Relaxed structures: amorphous Ti74Nb20Ta6 oxide

A learned potential made each cell by melting and quenching, and DFT then relaxed it at 0 K.

A cell of the glass, with its volume free (Nb6O68Ta2Ti24), relaxed in r2SCAN+rVV10:
100
Lattice="10.547 0 0 0 10.547 0 0 0 10.547" pbc="T T T"
O 3.499 5.842 0.043
Ti 8.147 4.433 0.146
Nb 7.506 7.607 0.109
Ti 10.406 9.133 0.072
O 9.178 10.462 0.087
O 3.398 0.58 0.194
Ti 5.256 0.081 0.531
O 1.353 1.949 0.465
O 9.151 2.818 0.509
O 6.755 9.374 0.63
O 6.694 1.425 0.924
O 5.935 6.889 0.943
O 6.264 4.18 1.001
O 0.85 4.389 1.357
Nb 4.779 5.447 1.374
Ta 8.629 1.122 1.462
O 8.362 5.578 1.54
O 3.926 3.537 1.59
O 0.713 8.841 1.625
Nb 2.752 1.963 1.688
O 8.357 8.071 1.874
Ti 5.933 2.709 2.136
O 4.899 9.395 2.063
O 4.661 1.239 2.207
O 10.24 0.91 2.356
O 2.189 6.594 2.622
Ti 6.773 9.1 2.625
O 2.33 0.4 2.734
O 7.84 2.658 2.693
O 7.803 10.516 2.827
Ti 1.162 5.055 2.999
O 10.414 6.589 3.029
O 4.683 6.014 3.079
O 1.649 2.713 3.207
Ti 8.561 6.529 3.166
Ti 1.081 8.148 3.217
Ti 4.019 10.201 3.512
O 2.94 8.696 3.706
Ti 0.762 1.194 3.822
O 5.569 3.488 3.784
O 6.984 7.529 3.775
O 8.309 4.886 4.211
Ti 3.333 6.751 4.245
O 0.007 9.236 4.314
O 5.719 9.705 4.348
O 2.67 4.938 4.365
Ti 8.271 2.926 4.489
O 4.051 1.239 4.745
O 9.716 1.822 4.697
O 0.275 4.555 4.664
O 6.91 1.751 5.037
O 1.677 0.423 5.25
O 9.215 7.082 5.184
Ti 5.085 2.756 5.346
O 1.76 7.215 5.306
O 4.542 7.386 5.421
Ti 6.208 8.076 5.406
Ti 9.407 5.385 5.81
O 7.903 9.38 5.827
Ti 1.741 4.377 5.928
Ti 9.733 8.928 5.913
O 3.42 3.249 6.123
Ti 6.769 0.291 6.243
Ti 2.722 1.454 6.253
O 8.82 3.478 6.311
O 1.082 2.627 6.436
O 6.734 6.611 6.383
O 10.017 0.071 6.8
O 6.074 3.909 6.765
O 5.224 1.432 6.853
O 5.652 9.327 6.915
O 0.414 5.352 6.967
Nb 9.801 1.908 7.064
O 2.892 5.582 7.081
Ti 1.878 7.336 7.141
O 0.084 7.975 7.303
O 7.686 1.27 7.49
O 8.674 5.805 7.573
Nb 6.74 5.418 7.81
O 3.117 8.499 7.827
O 2.786 0.757 7.922
Ti 5.14 8.259 8.326
Ta 6.022 2.383 8.361
O 5.078 6.308 8.395
O 10.238 2.311 8.746
Ti 10.245 6.321 8.659
O 4.573 3.618 8.923
Nb 3.249 4.99 8.898
O 1.48 6.538 8.937
O 7.357 3.591 9.009
O 6.864 8.224 8.966
O 1.846 3.881 9.212
Ti 2.876 10.078 9.203
O 5.609 0.961 9.409
O 1.178 9.602 9.538
O 7.361 5.864 9.689
O 9.831 4.915 9.798
O 4.508 9.184 9.776
O 9.471 7.646 9.92
Ti 0.398 3.363 10.354

A cell of the glass, with its volume free (Nb6O66Ta2Ti23), relaxed in r2SCAN+rVV10:
97
Lattice="10.5114 0 0 0 10.5114 0 0 0 10.5114" pbc="T T T"
O 1.552 10.441 0.002
O 6.619 5.276 0.052
O 1.543 7.204 0.282
O 5.796 0.295 0.482
Ti 3.413 7.812 0.528
O 7.453 8.324 0.503
Ti 9.117 1.646 0.604
Nb 10.237 7.456 0.558
O 5.216 3.002 0.742
O 8.905 6.102 0.848
O 5.08 7.322 1.227
O 8.92 3.422 1.284
Ti 6.754 6.69 1.291
Ti 7.131 9.98 1.309
O 3.803 4.823 1.526
O 3.244 9.361 1.677
Ta 1.657 0.424 1.808
O 10.021 8.697 1.897
O 0.125 1.549 2.03
O 8.139 0.87 2.087
O 2.997 1.554 2.414
O 0.965 4.38 2.356
Ti 5.129 3.76 2.471
O 6.426 4.951 2.598
O 2.642 7.031 2.6
Ti 2.446 5.176 2.822
Ti 9.812 3.44 2.935
O 7.328 7.155 3.053
O 6.48 9.915 3.081
O 5.612 2.116 3.33
O 1.364 9.788 3.321
Nb 3.297 8.61 3.52
O 9.095 5.011 3.559
Ti 7.258 1.266 3.797
O 3.633 3.831 3.81
O 8.49 2.549 3.88
O 4.9 7.836 3.9
Ti 10.318 8.702 3.868
O 10.453 6.993 4.058
Ti 3.819 1.633 4.165
Ti 7.406 5.584 4.276
Ti 6.584 8.468 4.323
O 8.576 9.153 4.412
O 4.033 10.415 4.467
O 1.926 5.498 4.684
O 0.225 3.598 4.966
O 6.169 4.52 5.105
O 2.393 8.211 5.066
O 2.236 2.057 5.208
Ti 10.289 5.463 5.181
O 6.988 7.002 5.448
O 7.297 0.669 5.52
O 9.966 0.877 5.556
Nb 2.532 3.985 5.608
O 4.796 2.054 5.827
O 0.148 9.038 5.779
O 8.669 5.486 5.97
O 5.897 9.151 5.971
Ti 8.983 9.862 6.134
Ti 0.46 2.084 6.264
Nb 5.233 0.293 6.508
O 3.871 4.589 6.63
O 0.518 6.385 6.741
Nb 1.588 7.876 6.747
Ti 5.67 4.154 6.807
O 7.16 3.114 7.075
O 1.474 3.784 7.187
O 8.605 8.281 7.217
Ti 7.654 6.666 7.27
O 3.383 7.319 7.256
O 3.71 10.307 7.359
O 5.895 5.872 7.54
O 9.762 2.707 7.6
O 8.601 0.099 7.842
O 1.404 1.296 7.84
Ti 8.11 1.978 7.994
O 6.157 0.886 8.172
O 1.415 9.002 8.198
Ti 4.745 7.326 8.4
O 6.569 8.08 8.538
O 8.314 5.613 8.6
Ti 2.297 0.03 8.75
O 5.089 3.454 8.796
Nb 0.858 3.322 9.03
Ti 8.116 9.099 9.023
O 9.674 8.258 9.519
O 3.9 8.667 9.55
O 3.656 1.171 9.571
O 7.817 2.623 9.72
O 10.356 4.639 9.675
O 4.028 6.163 9.656
Ta 5.354 1.696 9.776
O 2.528 3.727 9.845
O 0.02 1.955 10.011
Ti 4.18 4.412 10.151
Ti 8.327 4.706 10.169
O 8.363 0.042 10.316

A cell of the glass, with its volume free (Nb6O66Ta2Ti23), relaxed in r2SCAN+rVV10:
97
Lattice="10.5069 0 0 0 10.5069 0 0 0 10.5069" pbc="T T T"
O 7.756 9.358 0.033
O 9.426 6.379 0.103
O 5.104 8.505 0.087
Ti 0.061 4.649 0.186
Nb 6.814 7.769 0.623
O 5.82 0.4 0.682
Ti 7.287 4.388 0.672
O 10.232 8.586 0.856
O 0.665 0.296 1.002
Ta 9.286 10.306 1.032
O 0.816 3.201 1.14
Ti 2.131 1.788 1.345
O 3.995 5.803 1.35
Nb 1.643 8.993 1.3
O 3.034 0.028 1.388
O 7.088 5.96 1.633
O 7.201 3.104 1.845
O 3.686 2.557 1.931
Nb 4.79 9.881 1.881
O 10.338 5.206 1.965
Ti 9.773 6.999 2.024
O 8.119 8.146 2.193
O 1.004 7.468 2.529
O 5.636 7.996 2.451
O 8.747 0.471 2.641
O 3.215 8.509 2.581
Ti 4.076 6.723 2.896
Ti 0.631 3.759 3.052
O 1.603 2.06 3.171
O 2.345 4.506 3.233
O 5.346 0.158 3.363
Ti 7.105 6.969 3.534
Ti 3.329 2.879 3.735
Ti 7.643 2.86 3.655
O 9.442 3.265 3.688
O 8.854 6.432 3.713
O 0.318 9.622 3.701
O 5.619 2.957 3.933
O 5.48 5.9 3.854
Ti 1.654 8.4 4.338
Ti 9.383 0.074 4.434
O 2.893 6.786 4.409
O 0.4 5.219 4.516
O 7.592 1.357 4.659
O 7.48 4.438 4.797
O 3.765 1.513 4.903
Ti 5.53 1.3 5.02
O 3.803 4.283 5.137
Ti 2.137 5.2 5.222
O 6.818 7.748 5.152
Ti 5.598 4.453 5.29
Ti 9.25 5.024 5.287
O 10.392 1.123 5.431
O 1.616 3.299 5.427
O 2.627 9.533 5.383
O 0.604 7.678 5.566
O 8.754 9.404 5.715
O 5.741 10.24 5.992
Ti 0.664 2.277 6.535
O 5.774 2.719 6.466
O 9.609 3.566 6.512
O 9.182 6.231 6.576
Nb 6.77 8.883 6.684
Ti 9.992 8.374 6.838
O 5.627 5.164 6.969
O 1.958 5.526 7.035
Ti 2.271 9.901 7.111
O 2.296 1.339 7.205
O 0.492 9.774 7.409
O 5.436 8.139 7.748
O 2.598 8.065 7.768
O 8.31 8.072 7.845
Nb 5.934 3.674 8.137
O 7.178 10.284 8.096
O 7.74 4.806 8.248
O 0.062 2.202 8.365
Ti 9.222 3.324 8.381
O 0.13 7.37 8.4
Ti 1.75 6.443 8.504
O 3.651 10.197 8.539
Ti 3.471 1.786 8.62
O 7.525 2.443 8.605
O 3.925 3.69 8.554
O 10.29 4.941 8.738
Nb 8.792 6.366 8.665
Ti 4.05 8.411 8.918
O 5.33 1.719 8.978
O 3.84 6.41 9.147
Ta 6.946 0.762 9.58
O 7.069 6.75 9.643
O 2.483 1.968 10.008
O 5.744 4.296 10.138
O 1.874 5.202 10.065
Ti 3.779 5.002 10.172
O 2.33 8.283 10.336
O 8.7 1.132 10.369
O 8.919 3.783 10.422

A cell of the glass, with its volume free (Nb7O66TaTi23), relaxed in r2SCAN+rVV10:
97
Lattice="10.3925 0 0 0 10.3925 0 0 0 10.3925" pbc="T T T"
Ti 3.228 8.06 0.124
Ti 1.036 2.912 0.27
O 6.945 8.206 0.314
Ti 0.175 8.144 0.743
O 9.953 3.688 0.782
O 10.118 6.291 0.775
Ti 6.862 1.689 0.897
O 5.083 1.632 1.335
O 1.989 1.677 1.403
O 4.561 7.456 1.356
O 1.937 7.687 1.48
O 0.372 9.95 1.534
O 8.053 0.466 1.551
Ti 6.405 4.618 1.601
O 7.443 3.177 1.714
Ti 3.482 3.089 1.776
O 7.505 6.046 1.942
Ti 6.158 7.743 1.953
O 9.121 8.164 2.166
O 2.033 4.092 2.26
O 6.009 9.494 2.426
O 4.746 4.325 2.491
O 3.041 9.682 2.656
Ti 9.271 6.183 2.783
Nb 9.108 9.962 2.789
Nb 1.69 0.574 2.94
Nb 4.968 0.448 3.215
O 9.935 4.609 3.194
O 10.158 1.195 3.328
Ti 2.1 7.916 3.347
O 3.388 1.855 3.367
O 0.62 6.726 3.456
O 2.979 6.293 3.594
O 5.793 6.768 3.635
O 6.21 1.675 3.825
Ti 1.327 4.921 3.812
O 0.727 9.266 3.83
Ti 4.433 5.404 4.286
O 8.137 9.665 4.379
O 8.508 6.639 4.571
O 1.029 3.091 4.734
O 4.724 9.948 4.732
O 8.336 2.781 4.783
O 3.119 4.215 4.833
O 6.129 4.52 4.879
O 1.92 0.772 4.977
O 2.766 8.477 5.093
Nb 9.916 2.042 5.197
Ti 6.781 6.549 5.292
Ti 2.94 2.401 5.4
Ti 6.441 2.766 5.378
O 0.462 5.307 5.677
O 9.832 0.177 5.807
O 4.664 2.321 5.829
Ti 1.191 9.433 5.77
O 4.724 6.481 5.886
O 6.46 8.333 5.867
Ti 4.451 8.564 6.021
O 0.377 7.899 6.123
Ti 9.572 6.544 6.391
Nb 7.994 9.697 6.389
O 7.217 1.051 6.568
O 7.694 5.76 6.776
O 9.821 2.752 7.051
O 4.56 10.109 7.123
O 2.274 2.751 7.162
O 6.978 3.315 7.21
Ti 1.003 4.38 7.224
O 8.665 8.136 7.262
O 2.575 5.187 7.548
O 3.498 7.976 7.511
O 1.364 10.147 7.501
Ti 8.245 2.131 8.024
O 4.909 4.503 8.019
O 10.15 5.713 7.966
Ti 4.054 6.364 7.974
O 9.013 0.326 8.083
O 6.811 9.425 8.24
Nb 6.826 4.905 8.439
Ti 3.517 3.373 8.496
O 5.962 6.741 8.463
Ta 5.29 0.167 8.73
O 4.427 1.88 8.666
Nb 0.268 10.147 8.969
O 8.375 3.682 9.126
Ti 7.567 7.903 9.12
O 0.888 4.039 9.169
O 8.147 6.093 9.423
O 6.899 1.41 9.457
O 0.442 1.421 9.717
O 3.356 6.526 9.674
O 9.421 8.686 9.729
Ti 9.701 5.002 9.82
O 1.503 8.828 9.811
O 4.324 9.54 9.927
O 3.085 3.411 10.333
O 6.067 4.547 10.271

A cell of the glass, with its volume free (Nb6O66Ta2Ti23), relaxed in r2SCAN+rVV10:
97
Lattice="10.5277 0 0 0 10.5277 0 0 0 10.5277" pbc="T T T"
Ti 6.88 0.834 0.157
O 8.194 9.916 0.328
O 1.033 5.547 0.432
Nb 9.841 6.049 0.584
Nb 3.229 0.041 0.692
O 10.421 1.76 0.667
O 7.745 2.441 0.815
Ti 2.9 6.128 0.851
O 1.435 10.299 0.933
O 8.961 4.432 1.13
O 4.809 6.625 1.136
O 3.164 1.783 1.255
O 7.754 6.981 1.349
Ti 8.835 8.601 1.568
O 2.993 4.512 1.773
O 6.324 0.67 1.91
Ti 0.188 0.722 2.105
O 3.962 9.492 2.072
Ti 6.329 6.2 2.185
O 10.105 7.035 2.254
Ti 8.277 3.24 2.45
O 10.246 9.45 2.573
Ti 2.897 2.959 2.675
O 6.884 4.486 2.746
O 8.955 1.196 2.781
O 2.17 6.925 2.827
O 7.715 9.201 2.854
O 1.279 1.674 3.329
Ta 7.267 0.523 3.528
O 4.418 2.796 3.488
O 9.728 3.62 3.551
O 6.335 7.28 3.563
Ti 0.569 7.912 3.597
O 4.586 5.325 3.793
O 7.109 2.399 3.961
O 1.866 9.318 3.985
Nb 4 9.441 3.954
O 1.914 4.19 4.154
Nb 2.928 5.878 4.29
O 5.775 9.912 4.296
Ti 5.797 3.774 4.386
O 3.432 0.484 4.678
O 9.123 7.672 4.653
Ti 7.456 8.295 4.669
O 3.862 7.72 4.849
Nb 0.4 3.108 4.862
O 8.062 10.126 5.119
O 0.99 6.968 5.164
Nb 1.525 0.245 5.354
O 6.937 5.051 5.376
O 10.293 1.323 5.508
O 0.077 9.483 5.785
O 2.036 2.238 5.928
O 5.48 3.079 5.997
O 3.374 5.661 6.149
O 6.504 7.51 6.159
O 10.193 3.933 6.27
Ti 10.202 7.707 6.45
Ti 9.116 0.145 6.623
Ti 4.612 7.399 6.597
O 7.807 1.491 6.825
Ti 7.184 5.79 6.905
O 4.681 9.182 6.895
O 9.11 6.182 6.961
O 2.222 10.461 6.981
O 8.71 8.852 7.25
Ti 6.461 2.442 7.445
Ti 2.965 1.884 7.491
O 4.777 1.209 7.712
O 5.337 6.008 7.821
O 3.555 3.553 7.905
O 7.364 4.149 7.884
O 3.112 7.368 7.868
Ti 10.016 4.762 7.955
Ti 3.056 5.257 7.985
O 0.539 7.975 8.013
O 1.224 5.149 8.128
O 9.8 0.313 8.424
Ta 5.051 9.962 8.599
O 1.737 1.882 8.848
O 6.915 10.126 8.807
O 9.609 3.124 8.888
Ti 2.087 8.417 8.896
O 7.259 7.356 9.04
Ti 8.329 8.74 9.096
O 6.731 2.267 9.317
O 3.065 10.035 9.296
Ti 0.036 1.669 9.371
O 9.062 5.449 9.421
O 4.993 8.278 9.55
O 3.685 5.612 9.744
Ti 5.518 6.53 9.724
Ti 7.78 3.847 9.922
O 5.058 0.463 10.336
O 9.604 7.927 10.347
O 6.511 5.016 10.388
O 2.262 7.744 10.517

A cell of the glass, with its volume free (Nb6O66Ta2Ti23), relaxed in r2SCAN+rVV10:
97
Lattice="10.4292 0 0 0 10.4292 0 0 0 10.4292" pbc="T T T"
Nb 4.974 7.686 0.042
O 7.205 0.904 0.134
O 6.594 6.477 0.15
Ti 1.104 2.21 0.159
Ti 3.875 4.591 0.163
O 3.287 8.676 0.287
O 9.81 1.679 0.417
O 2.235 5.647 0.655
O 6.407 8.964 0.819
Ta 0.657 6.518 0.979
O 7.924 4.224 1.234
O 8.943 6.884 1.384
O 9.205 9.606 1.503
Ti 5.884 0.469 1.592
O 4.614 4.468 1.79
O 1.346 2.578 1.98
O 4.474 7.413 1.971
Ti 7.694 8.412 2.029
O 5.959 2.136 2.074
Nb 3.048 8.988 2.139
O 1.204 7.982 2.264
O 4.291 10.348 2.309
O 1.732 10.397 2.485
O 0.118 5.503 2.641
Ti 7.282 3.308 2.683
O 6.888 7.05 3.007
O 6.872 9.938 3.073
Nb 0.087 9.356 3.309
O 8.43 2.169 3.384
O 2.491 4.755 3.358
Ti 8.953 6.273 3.405
Ti 1.641 1.72 3.467
Ti 4.131 4.05 3.539
O 8.974 8.269 3.639
Ti 5.111 7.25 3.743
O 3.47 2.261 3.799
O 8.103 4.763 3.772
O 10.392 0.717 3.864
O 3.459 8.404 4.011
O 5.985 3.688 4.105
Ti 0.994 4.913 4.371
O 0.582 3.06 4.604
O 4.628 5.758 4.55
O 0.915 8.805 4.849
O 10.062 6.216 4.925
Ti 9.365 2.003 4.993
Ti 6.663 10.171 4.978
O 5.618 1.182 5.097
O 5.892 8.327 5.092
O 2.335 0.664 5.197
O 8.328 0.321 5.435
Ti 7.064 4.424 5.468
O 2.027 5.564 5.696
Ti 2.558 9.121 5.727
Nb 3.881 1.633 5.795
O 8.322 3.19 5.863
O 3.779 3.555 5.868
O 7.671 6.132 5.948
O 4.146 9.941 6.37
Ti 3.557 5.363 6.617
O 3.27 7.654 6.605
O 10.19 1.204 6.68
O 6.036 3.921 6.917
Nb 9.243 6.558 6.909
Ta 5.145 8.241 6.938
O 6.734 9.632 6.947
O 5.203 6.401 7.148
O 9.5 8.543 7.064
O 10.002 4.741 7.16
Ti 8.654 10.38 7.366
O 1.694 9.625 7.476
O 2.851 1.734 7.568
Ti 1.102 1.065 7.908
O 0.721 6.784 7.854
O 5.253 1.406 7.968
O 7.701 1.395 8.087
O 2.658 4.841 8.114
Ti 6.52 2.99 8.324
Ti 0.791 4.765 8.438
Ti 0.521 8.506 8.395
O 8.449 6.568 8.576
O 0.694 2.873 8.799
O 5.281 8.768 8.828
O 10.146 10.387 8.83
Ti 6.332 0.087 8.991
O 7.746 4.064 9.089
O 7.957 9.539 9.058
Ti 3.838 1.796 9.301
O 5.058 3.369 9.52
O 4.291 6.19 9.705
O 2.016 0.863 9.786
O 10.243 5.263 10.076
O 0.528 7.987 10.147
O 4.822 0.574 10.252
Nb 8.114 5.486 10.271
Ti 8.932 0.19 10.423
O 2.83 3.105 10.358
